Relaxed structures: Pm-3m K3AuO(110) on P63mc MgTe(11-20)

3 cells of K3AuO(110) on 2 of MgTe(11-20), with [1-10] along [0001]; the film is strained by +1.4% and +1.4% in the plane and −0.9% along its normal. The learned potential PET-MAD placed the film on the substrate, for up to three pairs of terminations. DFT then relaxed up to 6 Å on each side of the interface, with the rest of the substrate held and the rest of the film rigid, and the same atoms of each slab alone.

The interface (18 Au, 54 K, 32 Mg, 18 O and 32 Te atoms), relaxed in r2SCAN+rVV10:
154
Lattice="7.4361 0 0 0 15.7768 0 0 0 53.76" pbc="T T F"
Te 4.574 1.471 7
Te 0.86 6.428 7.003
Te 4.574 9.36 7
Te 0.86 14.316 7.003
Mg 7.114 0.871 7.72
Mg 3.399 7.025 7.723
Mg 7.114 8.76 7.72
Mg 3.399 14.914 7.723
Mg 3.771 2.609 9.385
Mg 0.056 5.284 9.383
Mg 3.771 10.497 9.385
Mg 0.056 13.173 9.383
Te 0.951 2.617 9.456
Te 4.671 5.275 9.453
Te 0.951 10.505 9.456
Te 4.671 13.163 9.453
Mg 0.02 1.315 11.732
Te 4.665 1.315 11.732
Te 0.947 6.574 11.732
Mg 3.738 6.574 11.732
Mg 0.02 9.203 11.732
Te 4.665 9.203 11.732
Te 0.947 14.462 11.732
Mg 3.738 14.462 11.732
Te 0.947 2.63 14.01
Mg 3.738 2.63 14.01
Mg 0.02 5.259 14.01
Te 4.665 5.259 14.01
Te 0.947 10.518 14.01
Mg 3.738 10.518 14.01
Mg 0.02 13.147 14.01
Te 4.665 13.147 14.01
Mg 0.02 1.315 16.287
Te 4.665 1.315 16.287
Te 0.947 6.574 16.287
Mg 3.738 6.574 16.287
Mg 0.02 9.203 16.287
Te 4.665 9.203 16.287
Te 0.947 14.462 16.287
Mg 3.738 14.462 16.287
Mg 0 5.18 18.508
Mg 3.708 10.523 18.523
Mg 0.001 13.162 18.531
Te 0.95 2.561 18.606
Te 4.633 5.221 18.586
Te 0.9 10.501 18.619
Te 4.636 13.157 18.594
Mg 3.782 2.529 18.692
Te 0.874 6.48 20.831
Te 4.59 9.097 20.769
Te 0.943 14.434 20.835
Mg 7.356 1.286 20.908
Mg 3.682 6.41 20.945
Mg 7.41 9.114 20.893
Mg 3.79 14.624 20.862
Te 4.601 1.462 21.102
Mg 7.034 12.584 22.345
Mg 3.256 10.834 22.4
Mg 6.986 4.742 22.515
Te 4.485 13.129 23.12
Te 0.799 2.479 23.312
Te 0.752 10.309 23.288
Te 4.572 5.605 23.434
Mg 3.022 3.513 24.604
K 5.79 8.595 25.504
K 6.111 3.269 25.856
K 5.95 13.967 26.027
O 3.58 3.234 26.341
K 3.154 0.49 26.695
K 3.379 11.33 26.746
K 3.414 6.253 26.856
O 3.863 8.714 27.07
Au 7.264 5.975 27.316
O 3.824 13.898 27.251
Au 7.197 11.232 27.365
Au 7.233 0.756 27.57
K 1.741 3.356 28.667
K 1.718 8.746 28.655
K 1.677 13.773 28.743
K 5.431 3.309 29.083
K 5.43 8.752 29.067
K 5.311 13.847 29.277
O 0 3.366 30.606
Au 3.684 5.888 30.623
Au 3.668 0.85 30.742
K 0.06 6.015 30.7
O 0.046 8.62 30.711
K 0.095 0.724 30.823
Au 3.658 11.234 30.841
K 0.053 11.251 30.767
O 0.03 13.889 30.761
K 1.891 3.367 32.532
K 5.609 3.367 32.532
K 1.891 8.626 32.532
K 5.609 8.626 32.532
K 1.891 13.885 32.532
K 5.609 13.885 32.532
Au 0.032 0.738 34.348
K 3.75 0.738 34.348
O 3.75 3.367 34.348
Au 0.032 5.997 34.348
K 3.75 5.997 34.348
O 3.75 8.626 34.348
Au 0.032 11.256 34.348
K 3.75 11.256 34.348
O 3.75 13.885 34.348
K 1.891 3.367 36.164
K 5.609 3.367 36.164
K 1.891 8.626 36.164
K 5.609 8.626 36.164
K 1.891 13.885 36.164
K 5.609 13.885 36.164
K 0.032 0.738 37.98
Au 3.75 0.738 37.98
O 0.032 3.367 37.98
K 0.032 5.997 37.98
Au 3.75 5.997 37.98
O 0.032 8.626 37.98
K 0.032 11.256 37.98
Au 3.75 11.256 37.98
O 0.032 13.885 37.98
K 1.891 3.367 39.796
K 5.609 3.367 39.796
K 1.891 8.626 39.796
K 5.609 8.626 39.796
K 1.891 13.885 39.796
K 5.609 13.885 39.796
Au 0.032 0.738 41.612
K 3.75 0.738 41.612
O 3.75 3.367 41.612
Au 0.032 5.997 41.612
K 3.75 5.997 41.612
O 3.75 8.626 41.612
Au 0.032 11.256 41.612
K 3.75 11.256 41.612
O 3.75 13.885 41.612
K 1.709 3.365 43.21
K 1.709 8.624 43.21
K 1.709 13.883 43.21
K 5.438 3.369 43.634
K 5.438 8.628 43.634
K 5.438 13.887 43.634
Au 3.473 0.745 45.045
Au 3.473 6.004 45.045
Au 3.473 11.263 45.045
K 7.129 0.741 45.242
O 0.105 3.368 45.227
K 7.129 6 45.242
O 0.105 8.627 45.227
K 7.129 11.259 45.242
O 0.105 13.886 45.227
K 2.078 3.368 46.637
K 2.078 8.627 46.637
K 2.078 13.886 46.637

The strained slab of Pm-3m K3AuO(110) alone (18 Au, 54 K and 18 O atoms), relaxed in r2SCAN+rVV10:
90
Lattice="7.4361 0 0 0 15.7768 0 0 0 34.56" pbc="T T F"
K 5.826 8.605 6.847
K 5.827 3.348 6.852
K 5.834 13.867 6.858
K 3.385 11.234 8.149
K 3.381 0.716 8.152
O 3.838 3.344 8.21
K 3.387 5.975 8.159
O 3.839 8.604 8.207
O 3.84 13.863 8.21
Au 7.175 0.72 8.423
Au 7.171 5.977 8.422
Au 7.172 11.232 8.421
K 1.698 3.348 9.784
K 1.701 8.605 9.785
K 1.698 13.862 9.783
K 5.375 8.604 10.249
K 5.369 3.336 10.256
K 5.365 13.858 10.259
O 0.025 3.341 11.808
O 0.026 8.601 11.808
O 0.024 13.859 11.807
K 0.039 0.711 11.855
Au 3.651 0.71 11.862
K 0.032 5.971 11.853
Au 3.653 5.971 11.859
K 0.036 11.23 11.854
Au 3.652 11.229 11.86
K 1.873 3.338 13.637
K 5.591 3.338 13.637
K 1.873 8.597 13.637
K 5.591 8.597 13.637
K 1.873 13.856 13.637
K 5.591 13.856 13.637
Au 0.014 0.709 15.453
K 3.732 0.709 15.453
O 3.732 3.338 15.453
Au 0.014 5.968 15.453
K 3.732 5.968 15.453
O 3.732 8.597 15.453
Au 0.014 11.227 15.453
K 3.732 11.227 15.453
O 3.732 13.856 15.453
K 1.873 3.338 17.269
K 5.591 3.338 17.269
K 1.873 8.597 17.269
K 5.591 8.597 17.269
K 1.873 13.856 17.269
K 5.591 13.856 17.269
K 0.014 0.709 19.085
Au 3.732 0.709 19.085
O 0.014 3.338 19.085
K 0.014 5.968 19.085
Au 3.732 5.968 19.085
O 0.014 8.597 19.085
K 0.014 11.227 19.085
Au 3.732 11.227 19.085
O 0.014 13.856 19.085
K 1.873 3.338 20.901
K 5.591 3.338 20.901
K 1.873 8.597 20.901
K 5.591 8.597 20.901
K 1.873 13.856 20.901
K 5.591 13.856 20.901
Au 0.014 0.709 22.717
K 3.732 0.709 22.717
O 3.732 3.338 22.717
Au 0.014 5.968 22.717
K 3.732 5.968 22.717
O 3.732 8.597 22.717
Au 0.014 11.227 22.717
K 3.732 11.227 22.717
O 3.732 13.856 22.717
K 1.691 3.336 24.315
K 1.691 8.595 24.315
K 1.691 13.854 24.315
K 5.42 3.34 24.738
K 5.42 8.599 24.738
K 5.42 13.858 24.738
Au 3.456 0.716 26.15
Au 3.456 5.975 26.15
Au 3.456 11.234 26.15
K 7.111 0.712 26.347
O 0.087 3.339 26.331
K 7.111 5.971 26.347
O 0.087 8.598 26.331
K 7.111 11.23 26.347
O 0.087 13.857 26.331
K 2.061 3.339 27.741
K 2.061 8.598 27.741
K 2.061 13.857 27.741
